Relaxed structures: amorphous Ta64Lu36 oxide

A learned potential made each cell by melting and quenching, and DFT then relaxed it at 0 K.

A cell of the glass, with its volume free (Lu12O68Ta20), relaxed in r2SCAN+rVV10:
100
Lattice="10.9934 0 0 0 10.9934 0 0 0 10.9934" pbc="T T T"
O 7.431 0.11 0.089
Ta 3.343 9.046 0.082
O 4.188 4.036 0.356
Ta 10.823 9.021 0.39
O 9.156 2.571 0.548
O 3.988 7.256 0.533
O 6.535 6.665 0.685
Ta 7.467 1.992 0.808
O 2.112 3.12 0.989
Ta 0.004 5.918 0.98
O 4.977 1.073 1.336
O 1.67 9.161 1.336
O 6.88 3.744 1.608
O 1.921 5.662 1.659
O 10.412 7.558 1.734
Lu 2.705 1.209 1.806
O 10.035 10.248 1.75
O 4.18 9.492 2.017
O 4.904 5.42 2.19
Ta 3.173 4.391 2.251
O 10.467 4.748 2.313
Lu 5.359 7.633 2.302
O 7.195 1.182 2.66
Ta 5.494 10.93 2.818
O 6.613 9.294 2.897
O 3.057 2.763 3.245
Ta 6.699 4.73 3.181
O 1.153 0.515 3.257
O 7.035 6.659 3.528
Lu 2.422 9.336 3.54
Ta 10.329 10.751 3.492
O 3.772 0.29 3.603
O 9.618 1.513 3.904
O 8.005 3.49 4.026
Lu 10.206 3.584 3.959
O 3.013 5.15 4.054
O 4.172 7.796 4.121
O 5.443 3.98 4.242
O 1.69 7.492 4.367
O 8.566 10.239 4.391
Ta 7.661 8.464 4.474
O 0.111 9.417 4.508
O 6.113 0.363 4.64
Ta 7.65 1.473 4.654
Lu 2.493 1.481 4.989
O 0.958 3.094 5.232
Ta 3.195 6.572 5.193
O 9.018 7.448 5.214
O 10.083 4.978 5.617
Lu 0.076 7.54 5.677
O 2.517 10.257 5.656
O 6.553 8.542 5.868
O 6.654 2.499 5.985
O 3.688 2.709 6.137
O 8.742 1.213 6.308
Ta 5.139 3.809 6.278
O 6.987 5.313 6.284
O 4.479 5.655 6.389
O 1.658 5.985 6.426
Ta 0.728 4.193 6.814
O 3.82 8.028 6.885
Ta 8.707 5.405 7.029
Ta 2.636 9.403 7.325
Lu 5.95 7.127 7.401
O 1.004 8.426 7.404
O 10.597 2.814 7.557
O 0.869 0.405 7.66
Ta 9.967 0.854 7.684
O 8.334 6.955 7.928
O 10.657 5.48 7.986
Lu 7.154 2.324 8.15
O 5.438 3.541 8.062
O 9.181 10.149 8.076
O 1.999 4.004 8.166
O 8.378 4.128 8.364
O 3.291 10.88 8.368
O 6.519 0.281 8.537
Lu 1.526 6.59 8.811
O 9.052 1.519 9.147
O 6.81 8.591 9.06
O 6.017 5.98 9.297
Ta 1.746 0.701 9.421
O 2.7 8.498 9.374
Ta 7.77 10.113 9.423
O 3.299 2.114 9.559
O 3.337 5.572 9.656
Lu 10.038 3.611 9.776
O 0.859 2.276 9.901
Lu 4.957 0.749 10.061
Ta 2.525 3.776 10.121
Lu 7.991 6.929 10.126
O 0.451 10.448 10.179
O 6.472 2.414 10.265
O 0.862 4.848 10.38
O 0.479 7.446 10.476
O 9.049 8.861 10.534
O 4.971 9.671 10.536
Ta 4.996 5.751 10.847
O 2.831 0.06 10.943
O 9.446 5.501 10.863

A cell of the glass, with its volume free (Lu11O69Ta21), relaxed in r2SCAN+rVV10:
101
Lattice="11.2774 0 0 0 11.2774 0 0 0 11.2774" pbc="T T T"
O 9.037 6.102 0.038
Ta 7.491 4.784 0.143
O 1.522 2.174 0.159
O 0.958 5.145 0.268
O 5.724 3.803 0.368
Lu 7.568 8.067 0.442
O 0.249 7.538 0.472
Ta 2.136 7.226 0.717
O 6.934 10.057 0.761
O 3.524 5.784 1.068
Lu 0.041 9.738 1.097
O 2.476 8.966 1.223
O 7.373 1.382 1.372
O 9.979 0.039 1.576
O 6.827 6.331 1.666
O 10.796 3.052 1.825
Lu 3.691 10.722 1.84
Ta 8.19 10.97 1.817
Ta 6.061 2.589 1.948
O 1.488 0.289 2.027
Ta 1.085 2.215 2.132
O 7.661 4.082 2.082
O 4.605 1.446 2.28
O 8.644 8.845 2.385
O 2.4 3.519 2.519
O 1.877 6.608 2.728
O 5.071 4.298 2.861
Ta 3.389 5.2 2.901
O 4.993 9.426 3.017
Lu 9.617 4.232 3.18
O 10.361 6.307 3.221
O 0.619 9.49 3.353
Ta 6.574 5.539 3.478
O 4.606 6.65 3.512
O 7.987 10.888 3.719
O 6.439 2.491 3.773
O 3.15 11.215 3.927
O 0.692 1.678 4.028
O 6.979 7.42 4.056
Ta 1.279 11.014 4.123
Ta 0.631 6.239 4.192
Ta 8.161 9.024 4.226
O 9.317 2.443 4.409
Ta 5.153 8.301 4.412
O 8.016 4.867 4.468
O 0.102 4.414 4.64
O 2.468 5.106 4.626
Lu 4.693 1.434 4.677
O 9.512 8.667 5.348
O 5.724 5.361 5.389
O 6.491 9.385 5.414
O 10.811 11.048 5.378
O 6.721 0.802 5.626
Lu 7.443 2.92 5.612
Ta 10.257 1.534 5.718
O 3.828 8.539 5.693
O 2.939 2.344 5.759
Ta 1.61 3.637 5.779
O 0.692 7.19 5.76
O 1.808 10.359 5.929
O 5.325 3.017 6.271
O 4.395 0.071 6.41
Lu 0.018 9.109 6.525
O 0.257 2.537 6.617
O 8.923 1.713 6.991
Ta 6.338 10.912 6.995
Ta 3.249 9.823 7.112
O 1.89 4.676 7.207
Ta 5.839 4.966 7.276
O 7.443 3.98 7.537
O 6.82 6.652 7.496
O 7.915 10.263 7.689
Lu 4.155 2.096 7.808
O 1.998 8.638 7.81
O 5.146 9.325 7.931
O 6.082 1.033 8.331
O 4.472 6.423 8.26
Lu 2.164 6.564 8.257
O 10.543 9.762 8.346
O 2.967 11.151 8.522
O 4.922 3.903 8.68
Ta 5.984 7.769 8.813
Lu 7.901 2.175 8.908
O 2.066 2.224 9.008
O 0.059 6.82 9.027
Ta 9.044 9.975 9.366
O 7.638 8.495 9.498
O 10.879 4.248 9.63
O 2.624 4.749 9.645
O 8.831 0.474 9.801
O 6.697 5.705 9.992
Ta 2.191 0.55 10.143
Ta 1.287 3.641 10.134
O 2.703 7.199 10.258
Lu 4.551 5.463 10.38
O 8.336 3.415 10.578
Ta 10.806 6.059 10.584
O 5.361 7.677 10.575
O 0.862 10.698 10.629
O 9.504 9.218 11.079
O 3.67 0.297 11.151

A cell of the glass, with its volume free (Lu12O68Ta20), relaxed in r2SCAN+rVV10:
100
Lattice="10.9685 0 0 0 10.9685 0 0 0 10.9685" pbc="T T T"
O 1.723 5.82 0.129
O 4.192 0.65 0.359
Ta 8.526 10.8 0.402
O 8.338 8.856 0.642
O 1.934 9.904 0.642
Ta 9.167 6.909 0.699
Ta 3.099 5.055 1.157
O 10.49 10.459 1.174
Lu 6.053 1.608 1.365
O 3.205 3.156 1.448
O 7.144 3.499 1.423
O 4.765 5.717 1.371
O 9.642 5.351 1.499
O 10.653 7.831 1.489
O 8.659 1.365 1.56
Ta 9.192 3.422 1.552
O 5.342 8.578 1.607
O 6.866 10.609 1.553
O 7.606 6.944 2.015
Ta 0.997 8.945 2.082
O 2.465 7.719 2.24
O 10.678 2.682 2.419
Ta 6.998 8.799 2.365
Lu 6.437 5.141 2.651
O 2.468 5.13 3.033
Lu 10.144 0.723 3.072
O 4.725 1.57 3.107
O 1.049 10.579 3.223
O 8.693 9.891 3.348
O 8.461 4.138 3.371
Lu 3.135 3.054 3.776
O 5.041 4.091 4.007
O 0.89 8.346 4.013
O 3.853 9.946 3.995
Ta 2.507 6.858 4.087
O 6.766 8.63 4.24
O 9.48 6.53 4.344
O 4.283 6.854 4.309
Ta 4.731 0.572 4.717
O 2.559 1.067 4.718
O 6.538 0.313 4.842
Ta 2.093 10.014 4.799
O 9.165 0.871 4.865
O 6.845 5.602 4.922
Ta 8.744 5.007 5.006
O 10.276 3.635 5.238
Ta 8.158 10.16 5.274
O 1.348 5.837 5.376
O 2.488 8.268 5.663
O 4.661 2.312 5.758
Ta 5.706 3.96 5.821
Lu 10.773 7.334 5.838
Lu 5.826 7.426 5.816
O 7.521 3.409 5.94
O 2.262 3.482 5.856
O 9.508 8.99 5.975
O 1.198 10.491 6.421
Ta 0.642 4.232 6.511
O 3.949 10.757 6.479
Lu 9.197 2.091 6.6
O 4.805 5.451 6.635
O 6.77 9.376 6.656
O 9.783 5.461 6.767
Lu 2.322 1.509 6.896
O 8.665 0.129 7.113
O 0.312 2.446 7.282
O 7.229 6.716 7.423
O 4.562 8.295 7.356
Lu 2.503 8.959 7.795
O 6.063 0.883 7.864
O 0.557 7.821 7.908
Ta 5.344 9.99 7.854
O 5.611 3.641 8.018
Lu 10.098 9.811 7.964
O 2.783 5.991 8.202
O 0.589 4.877 8.406
O 8.265 2.991 8.468
Ta 4.421 5.181 8.608
O 3.274 2.045 8.717
O 8.74 8.534 8.944
Ta 6.638 2.202 8.994
Ta 7.181 7.551 9.034
O 3.82 10.246 9.01
O 1.116 10.379 8.968
Lu 9.436 4.807 9.078
Ta 1.27 6.587 9.361
O 5.383 6.45 9.45
O 6.071 9.131 9.505
O 2.477 7.999 9.819
O 9.818 0.153 9.878
O 10.409 6.591 10.11
O 3.602 4.276 10.176
O 7.955 6.201 10.216
O 7.337 0.871 10.287
Ta 3.456 2.222 10.526
O 5.472 2.642 10.453
Ta 0.689 0.112 10.604
O 9.639 3.486 10.719
O 1.528 1.738 10.779
Lu 4.061 9.35 10.947

A cell of the glass, with its volume free (Lu11O69Ta21), relaxed in r2SCAN+rVV10:
101
Lattice="11.4747 0 0 0 11.4747 0 0 0 11.4747" pbc="T T T"
O 3.28 7.707 0.003
Ta 11.019 2.332 0.107
Ta 5.051 4.654 0.281
O 1.393 2.745 0.376
O 0.241 7.454 0.413
Lu 4.042 9.729 0.382
Ta 1.994 6.658 0.698
Ta 5.845 1.415 0.77
O 8.703 10.132 0.782
O 0.369 0.432 0.921
O 4.196 2.562 1.055
O 3.363 5.171 1.055
Lu 10.081 8.522 1.512
O 5.672 11.173 1.517
O 10.014 2.047 1.728
O 6.117 4.766 1.734
Ta 6.737 9.36 1.718
O 0.891 5.09 1.773
O 5.202 8.457 1.782
O 7.196 1.961 1.943
Lu 8.01 5.759 1.889
O 7.914 7.901 2.01
Lu 2.448 3.464 2.234
O 0.216 9.689 2.318
O 3.004 10.052 2.295
O 10.127 6.537 2.47
O 1.84 7.319 2.616
Lu 11.297 0.417 3.045
O 8.602 4.137 3.095
Ta 8.657 2.35 3.195
Ta 0.244 5.993 3.31
Ta 1.784 9.183 3.275
O 1.162 2.128 3.426
O 9.071 0.185 3.563
O 6.757 9.927 3.629
O 4.08 3.473 3.718
O 9.644 9.166 3.98
O 1.697 4.68 4.201
O 10.319 2.165 4.381
O 10.767 4.751 4.364
O 1.028 10.59 4.539
O 0.234 7.558 4.583
Ta 8.175 10.407 4.642
O 7.533 2.203 4.791
Ta 0.375 3.242 4.888
O 2.748 8.75 5.002
O 3.782 6.145 5.089
Ta 3.508 4.231 5.234
Ta 10.164 8.208 5.574
O 2.121 2.91 5.908
O 8.328 8.871 6.01
O 7.362 11.311 6.129
O 9.758 6.434 6.231
Ta 3.453 7.519 6.385
Ta 1.668 10.138 6.361
O 4.731 3.729 6.531
O 3.123 11.21 6.524
Ta 7.916 1.921 6.599
O 11.175 3.567 6.687
O 10.993 9.347 6.746
O 5.097 8.124 6.823
O 9.518 1.172 6.924
O 8.517 3.718 7.027
O 0.69 0.06 7.271
Ta 9.987 4.938 7.331
O 2.183 8.615 7.426
O 2.873 5.942 7.51
Lu 6.769 9.369 7.458
Lu 2.297 1.464 7.55
O 6.681 1.854 8.094
Lu 10.29 11.296 8.329
O 0.118 5.479 8.42
Lu 5.406 3.742 8.503
O 6.653 5.394 8.471
O 5.386 10.531 8.571
O 4.171 1.81 8.668
O 1.713 3.184 8.793
O 8.314 10.499 8.82
Ta 1.999 4.992 8.904
O 9.164 5.737 8.879
O 7.364 8.117 9.114
Ta 5.617 0.664 9.324
O 1.798 0.66 9.683
O 3.72 4.432 9.837
Ta 7.468 6.335 9.804
O 10.683 1.213 10.094
O 10.714 10.033 10.094
Lu 10.622 6.023 10.532
Ta 8.334 9.505 10.468
Lu 3.039 2.265 10.552
O 1.439 5.652 10.576
O 5.784 3.099 10.74
O 6.921 0.765 10.753
O 9.239 7.89 10.825
Ta 0.729 11.021 10.785
O 4.392 0.475 10.875
O 5.837 6.131 10.875
O 10.51 3.959 10.978
O 6.529 9.396 11.178
O 2.047 9.876 11.177
O 8.422 5.559 11.329

A cell of the glass, with its volume free (Lu12O68Ta20), relaxed in r2SCAN+rVV10:
100
Lattice="11.0883 0 0 0 11.0883 0 0 0 11.0883" pbc="T T T"
O 0.725 2.256 0.231
Lu 7.766 2.352 0.274
O 7.759 6.259 0.33
Ta 2.382 10.118 0.495
Lu 8.765 8.388 0.558
Ta 10.711 0.614 0.779
O 10.358 7.09 0.791
Ta 5.025 1.034 0.879
O 2.893 3.668 1.108
O 5.557 8.209 1.058
O 6.888 0.616 1.251
Ta 1.048 3.891 1.347
O 5.15 5.121 1.284
O 9.968 10.024 1.278
O 10.144 4.502 1.446
O 1.655 8.734 1.407
O 4.033 10.386 1.517
O 9.477 1.624 1.832
O 7.489 3.735 1.811
Ta 6.918 5.499 1.864
O 1.106 0.187 2.077
O 7.756 8.941 2.325
O 1.559 5.514 2.402
O 4.553 1.689 2.511
O 0.542 3.013 2.947
Ta 5.986 8.496 2.959
Lu 0.45 9.22 3.102
Lu 8.155 11.077 3.052
O 5.893 6.628 3.214
Lu 9.263 3.652 3.277
O 8.166 5.707 3.299
O 4.106 8.724 3.587
Lu 3.91 0.059 3.682
O 6.013 10.381 3.726
O 7.722 1.983 3.854
O 10.19 10.632 4.059
Lu 0.597 1.266 4.239
Ta 1.389 5.644 4.204
O 1.199 7.553 4.314
O 2.096 9.939 4.465
O 10.635 5.17 4.567
O 6.971 8.301 4.803
O 3.149 6.32 4.902
O 2.615 1.271 5.062
O 10.04 2.279 5.147
Ta 3.089 8.246 5.143
O 5.225 4.761 5.232
Lu 6.937 6.012 5.171
O 2.076 4.134 5.257
O 8.256 4.122 5.292
O 7.835 11.05 5.417
Ta 8.192 1.986 5.65
Ta 6.069 9.727 5.8
O 4.438 10.771 5.832
O 4.813 8.189 6.051
Ta 3.685 4.649 6.196
Ta 9.745 5.113 6.3
O 10.745 8.449 6.284
Lu 9.81 10.322 6.287
O 0.595 0.236 6.37
O 8.693 6.613 6.547
Ta 2.434 11.043 6.477
O 6.653 2.395 6.648
O 2.533 9.088 6.858
O 0.063 5.873 7.27
O 3.387 5.966 7.429
O 8.971 0.992 7.519
O 4.376 3.353 7.486
O 9.38 3.661 7.506
O 6.835 5.082 7.489
O 6.657 9.843 7.517
Ta 10.418 7.712 7.956
Ta 6.14 3.479 8.144
O 2.701 0.767 8.169
O 9.371 9.33 8.346
O 0.339 2.164 8.731
Ta 9.588 2.366 8.833
Lu 2.911 7.433 8.839
O 0.819 7.942 8.985
Lu 7.773 10.746 9.032
O 5.216 7.684 9.116
O 7.343 2.232 9.165
Lu 7.03 6.465 9.195
O 9.294 6.54 9.311
Ta 2.009 1.731 9.684
O 2.991 3.257 9.65
O 5.775 4.712 9.709
O 7.33 8.787 10.102
O 9.226 3.722 10.205
O 3.367 9.169 10.228
O 5.686 10.84 10.178
O 9.352 0.901 10.315
O 3.336 5.998 10.389
Ta 5.367 9.007 10.454
O 0.96 10.95 10.486
O 0.746 4.958 10.69
Ta 4.138 4.458 10.915
Ta 10.103 5.536 10.889
O 3.206 0.922 10.983
O 5.418 2.626 11.071

A cell of the glass, with its volume free (Lu11O69Ta21), relaxed in r2SCAN+rVV10:
101
Lattice="11.4258 0 0 0 11.4258 0 0 0 11.4258" pbc="T T T"
Lu 9.585 4.689 0.076
O 3.257 10.635 0.056
O 2.297 5.153 0.205
O 5.689 0.762 0.373
Ta 5.758 2.749 0.382
O 6.703 7.932 0.548
O 3.819 2.33 0.555
O 11.015 6.375 0.668
Ta 0.478 1.976 1.04
O 7.579 3.252 1.039
Ta 3.687 0.518 1.331
O 0.046 3.877 1.28
O 1.794 7.58 1.428
Ta 1.072 5.648 1.506
Lu 9.854 10.902 1.511
O 1.967 1.184 1.916
O 8.592 5.497 1.914
O 5.461 3.644 2.192
Lu 7.8 7.463 2.236
O 0.344 10.142 2.188
O 10.476 1.532 2.372
Ta 1.78 9.103 2.532
Ta 7.275 4.312 2.648
O 3.318 10.25 2.598
O 8.929 9.183 2.684
O 4.653 0.93 2.947
O 2.517 4.091 3.155
O 8.539 0.207 3.26
O 0.89 6.044 3.429
O 6.514 5.993 3.427
O 3.761 6.586 3.706
O 8.035 3.163 3.816
O 6.692 8.59 3.844
Lu 4.112 2.839 3.856
Ta 9.562 1.837 4.151
Ta 8.045 10.065 4.212
O 1.608 8.587 4.292
Ta 2.363 5.446 4.449
O 10.637 3.278 4.455
Ta 5.322 7.299 4.522
Lu 4.429 10.873 4.569
O 4.233 8.815 5.004
O 6.562 11.046 5.049
O 10.821 0.734 5.101
O 4.116 4.517 5.344
O 2.809 1.844 5.403
O 5.566 2.482 5.499
O 9.146 9.81 5.621
O 8.321 1.474 5.773
Lu 0.631 2.464 5.812
O 2.608 10.688 5.799
O 1.557 4.428 5.885
O 2.452 6.772 6.215
O 5.543 6.86 6.236
Ta 2.322 8.777 6.154
Ta 6.643 1.113 6.513
O 4.808 0.251 6.671
Lu 10.775 10.73 6.724
O 0.687 9.115 6.852
Ta 4.641 3.669 6.987
Ta 2.962 0.741 7.092
O 11 5.629 7.185
O 1.025 0.832 7.366
O 10.705 2.751 7.459
Ta 1.425 5.546 7.623
O 6.116 2.572 7.792
O 3.402 8.862 7.81
O 3.456 2.475 7.94
O 8.348 4.212 7.917
O 5.737 4.953 7.953
O 3.364 4.956 8.064
Lu 4.441 6.887 8.116
O 7.179 0.34 8.239
Ta 10.171 4.354 8.392
O 10.182 11.345 8.723
O 1.02 4.082 8.807
O 10.133 8.557 8.785
O 3.042 11.382 8.84
O 1.629 6.855 8.91
O 6.382 7.236 8.993
Ta 6.915 3.986 9.141
Lu 11.412 1.645 9.28
O 7.614 9.574 9.632
O 10.236 5.764 9.735
Ta 3.127 9.716 9.742
Ta 9.493 9.918 9.79
O 10.055 3.168 10.004
O 1.401 9.311 10.009
O 5.367 10.316 9.996
Ta 6.829 0.183 10.12
Lu 2.851 3.759 10.136
O 6.938 2.192 10.18
Lu 0.032 7.556 10.219
O 4.193 8.068 10.172
Ta 6.115 8.447 10.295
O 5.134 3.906 10.426
O 7.659 4.984 10.46
O 1.429 2.321 10.814
O 8.367 11.335 11.159
O 10.999 0.719 11.4
O 10.233 9.264 11.359
